Relaxed structures from a DFT study of tricarbonyl(2,3-dimethylbutadiene)ruthenium adsorbed on bare Co(0001)

They can include metastable forms and reference structures, such as a clean host or a free molecule. Learned potentials proposed many of the starting structures, and made any amorphous part.

A slab (C9Co112H10O3Ru, net moment 199.3 μB), relaxed in r2SCAN+rVV10 with the first 56 atoms held:
135
Lattice="13.0347 0 0 -6.5174 11.2884 0 0 0 27" pbc="T T F"
Co 3.724 0.537 5
Co 10.242 0.537 5
Co -0.466 1.344 5
Co 6.052 1.344 5
Co 1.862 2.15 5
Co 8.38 2.15 5
Co 4.19 2.957 5
Co 10.707 2.957 5
Co 0 3.763 5
Co 6.517 3.763 5
Co 2.328 4.569 5
Co 8.845 4.569 5
Co -1.862 5.375 5
Co 4.655 5.375 5
Co 0.466 6.182 5
Co 6.983 6.182 5
Co -3.724 6.988 5
Co 2.793 6.988 5
Co -1.397 7.794 5
Co 5.121 7.794 5
Co 0.931 8.601 5
Co 7.448 8.601 5
Co -3.259 9.407 5
Co 3.259 9.407 5
Co -0.931 10.213 5
Co 5.586 10.213 5
Co -5.121 11.02 5
Co 1.397 11.02 5
Co 5.121 0.269 7.001
Co 11.638 0.269 7.001
Co 0.931 1.075 7.001
Co 7.448 1.075 7.001
Co 3.259 1.881 7.001
Co 9.776 1.881 7.001
Co -0.931 2.688 7.001
Co 5.586 2.688 7.001
Co 1.397 3.494 7.001
Co 7.914 3.494 7.001
Co 3.724 4.3 7.001
Co 10.242 4.3 7.001
Co -0.466 5.107 7.001
Co 6.052 5.107 7.001
Co 1.862 5.913 7.001
Co 8.38 5.913 7.001
Co -2.328 6.719 7.001
Co 4.19 6.719 7.001
Co 0 7.526 7.001
Co 6.517 7.526 7.001
Co -4.19 8.332 7.001
Co 2.328 8.332 7.001
Co -1.862 9.138 7.001
Co 4.655 9.138 7.001
Co 0.466 9.945 7.001
Co 6.983 9.945 7.001
Co -3.724 10.751 7.001
Co 2.793 10.751 7.001
Co 4.657 5.375 9.049
Co 0.473 6.185 9.05
Co 2.793 6.993 9.048
Co 0.941 8.615 9.046
Co -0.917 10.226 9.043
Co 3.718 0.529 9.072
Co 10.25 0.55 9.057
Co -0.462 1.347 9.05
Co 6.058 1.352 9.054
Co 1.865 2.148 9.053
Co 8.384 2.167 9.059
Co 4.193 2.956 9.054
Co 10.707 2.971 9.057
Co 0.004 3.762 9.05
Co 6.518 3.763 9.059
Co 2.33 4.569 9.055
Co 8.833 4.598 9.081
Co -1.86 5.386 9.06
Co 6.987 6.178 9.058
Co -3.721 6.987 9.118
Co -1.395 7.79 9.055
Co 5.12 7.808 9.066
Co 7.463 8.597 9.1
Co -3.26 9.414 9.085
Co 3.278 9.418 9.065
Co 5.606 10.206 9.09
Co -5.118 11.006 9.1
Co 1.408 11.035 9.053
Co -1.79 9.147 10.949
Co 5.146 0.288 10.967
Co 11.645 0.284 10.973
Co 0.917 1.082 10.974
Co 7.454 1.091 10.982
Co 3.26 1.898 10.973
Co 9.771 1.895 10.984
Co -0.931 2.693 10.979
Co 5.585 2.689 10.985
Co 1.403 3.487 10.977
Co 7.911 3.507 10.993
Co 3.72 4.292 10.979
Co 10.225 4.293 10.969
Co -0.444 5.087 10.958
Co 6.048 5.083 10.976
Co 1.863 5.903 10.976
Co -2.255 6.707 11.037
Co 4.16 6.673 10.967
Co 0.037 7.525 10.963
Co 6.467 7.464 11.001
Co 2.318 8.332 10.962
Co 4.607 9.163 11.048
Co 0.487 9.961 10.973
Co 2.79 10.78 10.97
Co -4.111 8.366 11.085
Co 6.98 9.923 11.097
Co -3.701 10.795 11.066
Co 8.355 5.943 11.163
C -3.699 6.576 12.604
C 5.821 8.293 12.586
C -4.216 9.417 12.715
O 4.786 8.636 13.13
O -2.621 6.487 13.164
Ru 7.691 7.816 13.242
O -3.699 10.383 13.225
H 6.392 5.437 14.224
C 6.593 6.442 14.583
H 8.608 4.701 14.77
H 5.717 6.989 14.909
C 7.258 9.006 14.999
H -5.466 10.044 14.986
C 7.874 6.674 15.159
H 6.216 8.854 15.254
H -3.199 5.784 15.441
H -2.634 7.83 15.437
C 8.25 8.039 15.364
C 8.781 5.524 15.464
H -3.233 9.482 15.627
C -3.431 8.438 15.863
H 8.537 5.164 16.468
H -3.394 8.328 16.952

A slab (C9Co112H10O3Ru, net moment 198.9 μB), relaxed in r2SCAN+rVV10 with the first 56 atoms held:
135
Lattice="13.0347 0 0 -6.5174 11.2884 0 0 0 27" pbc="T T F"
Co 3.724 0.537 5
Co 10.242 0.537 5
Co -0.466 1.344 5
Co 6.052 1.344 5
Co 1.862 2.15 5
Co 8.38 2.15 5
Co 4.19 2.957 5
Co 10.707 2.957 5
Co 0 3.763 5
Co 6.517 3.763 5
Co 2.328 4.569 5
Co 8.845 4.569 5
Co -1.862 5.375 5
Co 4.655 5.375 5
Co 0.466 6.182 5
Co 6.983 6.182 5
Co -3.724 6.988 5
Co 2.793 6.988 5
Co -1.397 7.794 5
Co 5.121 7.794 5
Co 0.931 8.601 5
Co 7.448 8.601 5
Co -3.259 9.407 5
Co 3.259 9.407 5
Co -0.931 10.213 5
Co 5.586 10.213 5
Co -5.121 11.02 5
Co 1.397 11.02 5
Co 5.121 0.269 7.001
Co 11.638 0.269 7.001
Co 0.931 1.075 7.001
Co 7.448 1.075 7.001
Co 3.259 1.881 7.001
Co 9.776 1.881 7.001
Co -0.931 2.688 7.001
Co 5.586 2.688 7.001
Co 1.397 3.494 7.001
Co 7.914 3.494 7.001
Co 3.724 4.3 7.001
Co 10.242 4.3 7.001
Co -0.466 5.107 7.001
Co 6.052 5.107 7.001
Co 1.862 5.913 7.001
Co 8.38 5.913 7.001
Co -2.328 6.719 7.001
Co 4.19 6.719 7.001
Co 0 7.526 7.001
Co 6.517 7.526 7.001
Co -4.19 8.332 7.001
Co 2.328 8.332 7.001
Co -1.862 9.138 7.001
Co 4.655 9.138 7.001
Co 0.466 9.945 7.001
Co 6.983 9.945 7.001
Co -3.724 10.751 7.001
Co 2.793 10.751 7.001
Co 4.665 5.383 9.049
Co 7.455 8.606 9.043
Co 3.729 0.539 9.055
Co 10.245 0.55 9.056
Co -0.458 1.351 9.057
Co 6.051 1.362 9.078
Co 1.87 2.158 9.057
Co 8.381 2.159 9.053
Co 4.207 2.956 9.069
Co 10.717 2.965 9.052
Co 0.007 3.77 9.057
Co 6.507 3.77 9.092
Co 2.334 4.574 9.052
Co 8.849 4.577 9.05
Co -1.853 5.395 9.07
Co 0.48 6.189 9.056
Co 6.993 6.187 9.072
Co -3.711 6.977 9.097
Co 2.805 6.997 9.056
Co -1.396 7.789 9.078
Co 5.134 7.816 9.093
Co 0.94 8.61 9.053
Co -3.251 9.408 9.054
Co 3.28 9.414 9.079
Co -0.921 10.217 9.053
Co 5.581 10.215 9.072
Co -5.115 11.03 9.051
Co 1.4 11.025 9.053
Co 5.12 0.265 10.976
Co 11.64 0.289 10.976
Co 0.931 1.085 10.984
Co 7.46 1.063 10.971
Co 3.255 1.877 10.975
Co 9.782 1.887 10.975
Co -0.92 2.697 10.984
Co 1.403 3.491 10.984
Co 7.943 3.495 10.964
Co 3.707 4.295 10.956
Co 10.267 4.29 10.958
Co -0.447 5.107 10.975
Co 1.87 5.917 10.977
Co 4.185 6.7 10.971
Co 0.014 7.528 10.977
Co 6.548 7.571 11.041
Co 2.319 8.337 10.973
Co -4.199 8.36 10.962
Co -1.85 9.153 10.974
Co 0.47 9.947 10.984
Co 6.993 9.977 10.955
Co -3.719 10.755 10.975
Co 2.795 10.763 10.977
Co 5.574 2.659 11.091
Co 6.013 5.121 11.057
Co 8.396 5.875 11.07
Co -2.292 6.726 11.088
Co 4.644 9.173 11.095
C 6.305 4.316 12.686
C 8.977 6.409 12.715
C 5.774 7.783 12.703
O 6.039 3.242 13.178
O -3.031 6.761 13.237
O 4.997 8.548 13.223
Ru 6.945 6.204 13.293
H 4.61 5.27 14.647
H -4.601 8.205 14.705
C 5.421 5.966 14.839
C 7.55 7.598 14.871
H 5.095 6.959 15.124
H 6.666 8.157 15.151
C 6.631 5.413 15.367
C 7.761 6.278 15.377
H 7.581 3.467 15.461
H 9.371 4.831 15.47
H 5.828 3.446 15.664
H -3.159 6.514 15.654
C 6.732 4.009 15.876
C 9.089 5.801 15.879
H 6.866 4.048 16.962
H 9.028 5.691 16.967

A slab (C9Co112H10O3Ru, net moment 199 μB), relaxed in r2SCAN+rVV10 with the first 56 atoms held:
135
Lattice="13.0347 0 0 -6.5174 11.2884 0 0 0 27" pbc="T T F"
Co 3.724 0.537 5
Co 10.242 0.537 5
Co -0.466 1.344 5
Co 6.052 1.344 5
Co 1.862 2.15 5
Co 8.38 2.15 5
Co 4.19 2.957 5
Co 10.707 2.957 5
Co 0 3.763 5
Co 6.517 3.763 5
Co 2.328 4.569 5
Co 8.845 4.569 5
Co -1.862 5.375 5
Co 4.655 5.375 5
Co 0.466 6.182 5
Co 6.983 6.182 5
Co -3.724 6.988 5
Co 2.793 6.988 5
Co -1.397 7.794 5
Co 5.121 7.794 5
Co 0.931 8.601 5
Co 7.448 8.601 5
Co -3.259 9.407 5
Co 3.259 9.407 5
Co -0.931 10.213 5
Co 5.586 10.213 5
Co -5.121 11.02 5
Co 1.397 11.02 5
Co 5.121 0.269 7.001
Co 11.638 0.269 7.001
Co 0.931 1.075 7.001
Co 7.448 1.075 7.001
Co 3.259 1.881 7.001
Co 9.776 1.881 7.001
Co -0.931 2.688 7.001
Co 5.586 2.688 7.001
Co 1.397 3.494 7.001
Co 7.914 3.494 7.001
Co 3.724 4.3 7.001
Co 10.242 4.3 7.001
Co -0.466 5.107 7.001
Co 6.052 5.107 7.001
Co 1.862 5.913 7.001
Co 8.38 5.913 7.001
Co -2.328 6.719 7.001
Co 4.19 6.719 7.001
Co 0 7.526 7.001
Co 6.517 7.526 7.001
Co -4.19 8.332 7.001
Co 2.328 8.332 7.001
Co -1.862 9.138 7.001
Co 4.655 9.138 7.001
Co 0.466 9.945 7.001
Co 6.983 9.945 7.001
Co -3.724 10.751 7.001
Co 2.793 10.751 7.001
Co -1.869 5.381 9.041
Co -3.721 7.007 9.045
Co 5.128 7.805 9.034
Co 7.462 8.621 9.046
Co 10.245 0.532 9.06
Co 3.732 0.557 9.057
Co -0.464 1.343 9.057
Co 6.054 1.359 9.056
Co 8.386 2.15 9.051
Co 1.862 2.17 9.068
Co 4.184 2.989 9.084
Co 10.708 2.958 9.053
Co 0.013 3.764 9.059
Co 6.523 3.777 9.054
Co 2.333 4.57 9.116
Co 8.848 4.577 9.051
Co 4.658 5.364 9.092
Co 0.466 6.198 9.056
Co 6.981 6.186 9.054
Co 2.792 6.979 9.084
Co -1.381 7.805 9.061
Co 0.953 8.596 9.111
Co -3.246 9.425 9.056
Co 3.252 9.395 9.079
Co -0.919 10.227 9.059
Co 5.593 10.221 9.054
Co -5.109 11.032 9.055
Co 1.404 11.024 9.059
Co -0.52 5.095 10.931
Co 6.558 7.568 10.941
Co 5.125 0.289 10.984
Co 11.637 0.262 10.988
Co 0.931 1.059 10.972
Co 7.458 1.077 10.98
Co 3.279 1.907 10.977
Co 9.776 1.868 10.983
Co -0.959 2.665 10.964
Co 5.574 2.689 10.969
Co 7.935 3.474 10.963
Co 10.229 4.291 10.976
Co 6.138 5.096 11.019
Co 8.41 5.925 10.959
Co -2.34 6.724 10.96
Co 4.279 6.778 10.991
Co -0.054 7.543 11.042
Co -4.172 8.352 10.979
Co -1.867 9.168 10.97
Co 4.674 9.156 10.973
Co 0.484 9.982 10.99
Co 6.996 9.957 10.981
Co 2.804 10.737 10.994
Co -3.718 10.771 10.984
Co 1.354 3.446 11.05
Co 1.774 5.879 11.051
Co 3.73 4.388 11.216
Co 2.376 8.314 11.16
C 4.807 5.644 12.555
C 1.408 7.663 12.59
C 1.865 4.792 12.702
O 5.872 5.375 13.097
O 1.292 3.843 13.188
Ru 3.019 6.343 13.213
O 0.339 7.776 13.166
H 4.512 8.667 14.118
C 4.236 7.69 14.503
H 2.367 9.581 14.635
H 5.068 7.075 14.817
H 2.988 4.184 15.041
C 3.377 5.195 15.015
C 2.95 7.574 15.095
H 4.431 5.276 15.25
C 2.467 6.248 15.345
H 0.341 6.637 15.445
H 1.063 8.621 15.353
C 2.135 8.8 15.361
H 0.804 4.94 15.624
C 1.09 5.965 15.86
H 2.412 9.178 16.35
H 1.076 6.072 16.949

A slab (C9Co112H10O3Ru, net moment 199 μB), relaxed in r2SCAN+rVV10 with the first 56 atoms held:
135
Lattice="13.0347 0 0 -6.5174 11.2884 0 0 0 27" pbc="T T F"
Co 3.724 0.537 5
Co 10.242 0.537 5
Co -0.466 1.344 5
Co 6.052 1.344 5
Co 1.862 2.15 5
Co 8.38 2.15 5
Co 4.19 2.957 5
Co 10.707 2.957 5
Co 0 3.763 5
Co 6.517 3.763 5
Co 2.328 4.569 5
Co 8.845 4.569 5
Co -1.862 5.375 5
Co 4.655 5.375 5
Co 0.466 6.182 5
Co 6.983 6.182 5
Co -3.724 6.988 5
Co 2.793 6.988 5
Co -1.397 7.794 5
Co 5.121 7.794 5
Co 0.931 8.601 5
Co 7.448 8.601 5
Co -3.259 9.407 5
Co 3.259 9.407 5
Co -0.931 10.213 5
Co 5.586 10.213 5
Co -5.121 11.02 5
Co 1.397 11.02 5
Co 5.121 0.269 7.001
Co 11.638 0.269 7.001
Co 0.931 1.075 7.001
Co 7.448 1.075 7.001
Co 3.259 1.881 7.001
Co 9.776 1.881 7.001
Co -0.931 2.688 7.001
Co 5.586 2.688 7.001
Co 1.397 3.494 7.001
Co 7.914 3.494 7.001
Co 3.724 4.3 7.001
Co 10.242 4.3 7.001
Co -0.466 5.107 7.001
Co 6.052 5.107 7.001
Co 1.862 5.913 7.001
Co 8.38 5.913 7.001
Co -2.328 6.719 7.001
Co 4.19 6.719 7.001
Co 0 7.526 7.001
Co 6.517 7.526 7.001
Co -4.19 8.332 7.001
Co 2.328 8.332 7.001
Co -1.862 9.138 7.001
Co 4.655 9.138 7.001
Co 0.466 9.945 7.001
Co 6.983 9.945 7.001
Co -3.724 10.751 7.001
Co 2.793 10.751 7.001
Co -0.452 1.341 9.041
Co 6.059 1.347 9.049
Co 2.339 4.575 9.048
Co -3.708 7.013 9.016
Co 2.797 6.999 9.044
Co 5.586 10.22 9.048
Co 3.733 0.543 9.06
Co 10.237 0.558 9.066
Co 1.873 2.151 9.053
Co 8.385 2.179 9.121
Co 4.206 2.961 9.055
Co 10.71 2.958 9.076
Co 0.007 3.781 9.053
Co 6.551 3.777 9.095
Co 8.863 4.561 9.078
Co -1.861 5.386 9.118
Co 4.669 5.377 9.06
Co 0.462 6.183 9.061
Co 6.976 6.197 9.062
Co -1.409 7.787 9.079
Co 5.128 7.806 9.069
Co 0.926 8.604 9.054
Co 7.448 8.598 9.057
Co -3.251 9.422 9.056
Co 3.255 9.416 9.05
Co -0.93 10.214 9.061
Co -5.112 11.018 9.053
Co 1.395 11.028 9.055
Co -0.874 2.656 10.943
Co 8.405 5.99 10.91
Co 5.118 0.272 10.982
Co 11.655 0.255 10.963
Co 0.954 1.064 10.976
Co 7.415 1.083 10.982
Co 3.274 1.875 10.982
Co 5.607 2.703 10.978
Co 1.43 3.477 10.963
Co 3.72 4.284 10.971
Co -0.397 5.093 11.039
Co 5.992 5.106 11.043
Co 1.877 5.917 10.959
Co 4.158 6.732 10.956
Co -0.01 7.546 10.97
Co 2.319 8.339 10.976
Co -4.181 8.363 10.96
Co -1.86 9.13 10.993
Co 4.642 9.157 10.972
Co 0.455 9.948 10.983
Co 6.988 9.943 10.975
Co 2.775 10.741 10.969
Co -3.721 10.754 10.987
Co 9.786 1.835 11.055
Co 10.308 4.243 11.097
Co 6.473 7.569 11.066
Co 7.941 3.533 11.212
Co -2.356 6.706 11.158
C 7.454 5.824 12.493
C 9.411 3.21 12.602
C -1.827 5.504 12.551
O 6.359 6.246 12.897
O -0.784 5.224 13.132
O 9.65 2.16 13.182
Ru 9.195 5.176 13.208
H -3.771 7.846 14.292
C 8.922 6.864 14.607
H 7.938 3.249 14.853
C 8.19 4.302 14.914
H 7.885 6.825 14.913
H -1.503 7.349 14.901
H 7.36 4.945 15.184
C -3.138 5.995 15.175
C 9.528 4.623 15.322
H -1.562 3.681 15.351
H -1.004 5.762 15.502
C -1.786 6.515 15.544
H 10.113 2.588 15.623
C 10.491 3.588 15.818
H -1.844 6.894 16.569
H 10.623 3.7 16.898

A slab (C9Co112H10O3Ru, net moment 184.4 μB), relaxed in rev-vdW-DF2 with the first 56 atoms held:
135
Lattice="13.0856 0 0 -6.5428 11.3324 0 0 0 27.1053" pbc="T T F"
Co 3.738 0.539 5.019
Co 10.282 0.539 5.019
Co -0.468 1.349 5.019
Co 6.076 1.349 5.019
Co 1.869 2.158 5.019
Co 8.413 2.158 5.019
Co 4.206 2.969 5.019
Co 10.749 2.969 5.019
Co 0 3.778 5.019
Co 6.542 3.778 5.019
Co 2.337 4.587 5.019
Co 8.879 4.587 5.019
Co -1.869 5.396 5.019
Co 4.673 5.396 5.019
Co 0.468 6.206 5.019
Co 7.01 6.206 5.019
Co -3.739 7.015 5.019
Co 2.804 7.015 5.019
Co -1.402 7.824 5.019
Co 5.141 7.824 5.019
Co 0.935 8.634 5.019
Co 7.477 8.634 5.019
Co -3.272 9.444 5.019
Co 3.272 9.444 5.019
Co -0.935 10.253 5.019
Co 5.608 10.253 5.019
Co -5.141 11.063 5.019
Co 1.402 11.063 5.019
Co 5.141 0.27 7.028
Co 11.683 0.27 7.028
Co 0.935 1.079 7.028
Co 7.477 1.079 7.028
Co 3.272 1.888 7.028
Co 9.814 1.888 7.028
Co -0.935 2.698 7.028
Co 5.608 2.698 7.028
Co 1.402 3.508 7.028
Co 7.945 3.508 7.028
Co 3.738 4.317 7.028
Co 10.282 4.317 7.028
Co -0.468 5.127 7.028
Co 6.076 5.127 7.028
Co 1.869 5.936 7.028
Co 8.413 5.936 7.028
Co -2.337 6.745 7.028
Co 4.206 6.745 7.028
Co 0 7.555 7.028
Co 6.542 7.555 7.028
Co -4.206 8.364 7.028
Co 2.337 8.364 7.028
Co -1.869 9.174 7.028
Co 4.673 9.174 7.028
Co 0.468 9.984 7.028
Co 7.01 9.984 7.028
Co -3.739 10.793 7.028
Co 2.804 10.793 7.028
Co 5.13 7.838 9.05
Co 3.737 0.533 9.067
Co 10.292 0.543 9.066
Co -0.464 1.347 9.067
Co 6.081 1.357 9.067
Co 1.872 2.147 9.066
Co 8.42 2.171 9.072
Co 4.211 2.966 9.069
Co 10.75 2.974 9.068
Co 0.006 3.773 9.065
Co 6.55 3.78 9.071
Co 2.339 4.58 9.069
Co 8.877 4.611 9.09
Co -1.864 5.398 9.069
Co 4.678 5.392 9.059
Co 0.47 6.204 9.062
Co 7.016 6.212 9.052
Co -3.731 7.016 9.093
Co 2.798 7.013 9.057
Co -1.4 7.817 9.061
Co 0.938 8.642 9.063
Co 7.489 8.633 9.117
Co -3.265 9.451 9.07
Co 3.279 9.454 9.059
Co 5.636 10.244 9.106
Co -0.921 10.261 9.055
Co -5.144 11.037 9.115
Co 1.408 11.076 9.066
Co 5.173 0.291 10.995
Co 11.697 0.281 11.009
Co 0.914 1.075 11.009
Co 7.486 1.102 11.017
Co 3.28 1.911 11
Co 9.816 1.892 11.014
Co -0.931 2.698 11.008
Co 5.613 2.707 11.015
Co 1.411 3.492 11.014
Co 7.948 3.524 11.018
Co 3.737 4.313 11.014
Co 10.282 4.295 11.002
Co -0.434 5.1 10.997
Co 6.073 5.112 11.003
Co 1.864 5.921 11.009
Co -2.255 6.719 11.037
Co 4.167 6.704 10.978
Co 6.452 7.492 11.001
Co 0.033 7.554 10.994
Co 2.319 8.362 10.992
Co -1.796 9.192 10.966
Co 4.608 9.198 11.032
Co 0.493 10.002 11.006
Co 2.793 10.823 10.998
Co 8.381 5.96 11.134
Co -4.098 8.391 11.103
Co -3.705 10.843 11.052
Co 7.023 9.91 11.293
C -3.731 6.904 12.486
C 5.847 8.591 12.548
C -4.455 9.69 12.605
O -2.659 6.716 13.089
O 4.774 8.855 13.106
Ru 7.662 7.991 13.214
O -3.817 10.588 13.164
H 6.26 5.614 14.155
C 6.528 6.599 14.546
H 8.443 4.743 14.584
H 5.685 7.188 14.907
C 7.326 9.119 15.045
C 7.842 6.749 15.078
H -5.405 10.151 15.061
H -3.305 5.748 15.2
C 8.709 5.543 15.291
C 8.291 8.094 15.328
H 6.277 9.001 15.325
H -2.647 7.761 15.374
H -3.154 9.46 15.539
C -3.409 8.424 15.802
H 8.516 5.161 16.308
H -3.362 8.335 16.9

A slab (C9Co112H10O3Ru, net moment 186.4 μB), relaxed in vdW-DF2 with the first 56 atoms held:
135
Lattice="13.4975 0 0 -6.7487 11.6892 0 0 0 27.9585" pbc="T T F"
Co 3.856 0.556 5.178
Co 10.606 0.556 5.178
Co -0.483 1.392 5.178
Co 6.267 1.392 5.178
Co 1.928 2.226 5.178
Co 8.678 2.226 5.178
Co 4.339 3.062 5.178
Co 11.087 3.062 5.178
Co 0 3.897 5.178
Co 6.748 3.897 5.178
Co 2.411 4.731 5.178
Co 9.159 4.731 5.178
Co -1.928 5.566 5.178
Co 4.82 5.566 5.178
Co 0.482 6.402 5.178
Co 7.231 6.402 5.178
Co -3.856 7.236 5.178
Co 2.892 7.236 5.178
Co -1.447 8.071 5.178
Co 5.303 8.071 5.178
Co 0.964 8.906 5.178
Co 7.712 8.906 5.178
Co -3.375 9.741 5.178
Co 3.375 9.741 5.178
Co -0.964 10.576 5.178
Co 5.784 10.576 5.178
Co -5.303 11.411 5.178
Co 1.447 11.411 5.178
Co 5.303 0.279 7.249
Co 12.051 0.279 7.249
Co 0.964 1.113 7.249
Co 7.712 1.113 7.249
Co 3.375 1.948 7.249
Co 10.123 1.948 7.249
Co -0.964 2.783 7.249
Co 5.784 2.783 7.249
Co 1.447 3.618 7.249
Co 8.195 3.618 7.249
Co 3.856 4.453 7.249
Co 10.606 4.453 7.249
Co -0.483 5.288 7.249
Co 6.267 5.288 7.249
Co 1.928 6.123 7.249
Co 8.677 6.123 7.249
Co -2.411 6.957 7.249
Co 4.339 6.957 7.249
Co 0 7.793 7.249
Co 6.748 7.793 7.249
Co -4.339 8.628 7.249
Co 2.411 8.628 7.249
Co -1.928 9.462 7.249
Co 4.82 9.462 7.249
Co 0.483 10.298 7.249
Co 7.231 10.298 7.249
Co -3.856 11.133 7.249
Co 2.892 11.133 7.249
Co 8.682 2.228 9.35
Co 11.095 3.062 9.335
Co 0.012 3.897 9.349
Co 4.836 5.562 9.35
Co 0.494 6.402 9.347
Co 2.9 7.24 9.349
Co -1.439 8.069 9.348
Co -5.296 11.418 9.346
Co 3.865 0.554 9.352
Co 10.608 0.559 9.354
Co -0.475 1.394 9.352
Co 6.274 1.393 9.362
Co 1.939 2.229 9.358
Co 4.346 3.058 9.357
Co 6.753 3.897 9.353
Co 2.423 4.733 9.359
Co 9.167 4.743 9.373
Co -1.926 5.564 9.359
Co 7.251 6.407 9.357
Co -3.868 7.254 9.418
Co 5.32 8.082 9.37
Co 0.97 8.911 9.357
Co 7.732 8.892 9.396
Co -3.395 9.714 9.391
Co 3.391 9.743 9.368
Co -0.965 10.576 9.356
Co 5.783 10.572 9.358
Co 1.448 11.41 9.356
Co 12.051 0.313 11.338
Co 0.973 1.132 11.349
Co 10.127 1.96 11.347
Co -0.959 2.796 11.346
Co 8.188 3.599 11.347
Co -0.448 5.282 11.337
Co 6.288 5.287 11.349
Co 4.322 6.926 11.32
Co 0.014 7.795 11.345
Co 2.4 8.624 11.347
Co -1.908 9.47 11.338
Co 7.255 10.347 11.316
Co -3.837 11.166 11.341
Co 2.879 11.152 11.349
Co 5.315 0.29 11.356
Co 7.719 1.118 11.358
Co 3.384 1.959 11.36
Co 5.786 2.787 11.356
Co 1.458 3.62 11.357
Co 3.862 4.448 11.353
Co 10.621 4.426 11.413
Co 1.932 6.123 11.354
Co -2.364 6.973 11.374
Co 6.738 7.787 11.432
Co 4.79 9.492 11.396
Co 0.488 10.302 11.357
Co 8.69 6.108 11.491
Co -4.313 8.685 11.679
C 10.184 5.698 12.77
C 6.268 8.495 13.183
C -4.067 8.99 13.601
O 5.328 9.129 13.626
Ru 7.895 7.561 13.802
O -3.122 5.879 13.945
O -3.387 9.658 14.304
H 5.995 5.277 14.425
H 7.995 4.073 14.915
C 6.364 6.173 14.911
H 5.597 6.881 15.19
C 7.605 6.087 15.59
C 8.251 4.724 15.754
H 9.331 4.76 15.848
C 7.528 8.527 15.843
H 6.452 8.595 15.909
H -5.446 9.452 16.048
C 8.226 7.305 16.068
H -3.217 6.603 16.33
H 7.841 4.264 16.66
H -3.479 8.307 16.717
C -3.921 7.312 16.76
H -4.06 7.054 17.816

The free adsorbate (C9H10O3Ru), relaxed in rev-vdW-DF2:
23
C9H10O3Ru
Ru 0.458 -1.094 -0.436
C -1.374 -0.95 0.792
C -0.698 0.324 0.824
C -0.255 0.934 2.125
C -0.446 0.935 -0.445
C 0.282 2.243 -0.589
C -0.898 0.203 -1.603
H -1.432 -1.494 1.737
H -2.241 -1.096 0.146
H -0.146 0.16 2.897
H 0.694 1.478 2.044
H -1.021 1.644 2.479
H 1.066 2.384 0.165
H -0.434 3.076 -0.489
H 0.74 2.323 -1.583
H -0.574 0.582 -2.575
H -1.891 -0.248 -1.616
C 1.517 -1.806 0.995
O 2.126 -2.221 1.884
C 2 -0.627 -1.478
O 2.907 -0.314 -2.12
C -0.016 -2.736 -1.314
O -0.363 -3.7 -1.841

The free adsorbate (C9H10O3Ru), relaxed in vdW-DF2:
23
C9H10O3Ru
Ru 0.484 -1.133 -0.449
C -1.389 -0.942 0.82
C -0.712 0.335 0.828
C -0.267 0.959 2.138
C -0.462 0.946 -0.443
C 0.268 2.269 -0.584
C -0.908 0.231 -1.616
H -1.448 -1.469 1.765
H -2.243 -1.104 0.176
H -0.177 0.198 2.913
H 0.684 1.485 2.061
H -1.021 1.68 2.473
H 1.05 2.408 0.161
H -0.446 3.093 -0.477
H 0.717 2.355 -1.575
H -0.59 0.621 -2.575
H -1.885 -0.235 -1.636
C 1.56 -1.867 1.02
O 2.157 -2.28 1.919
C 2.059 -0.647 -1.517
O 2.959 -0.317 -2.163
C -0.018 -2.811 -1.355
O -0.372 -3.773 -1.885
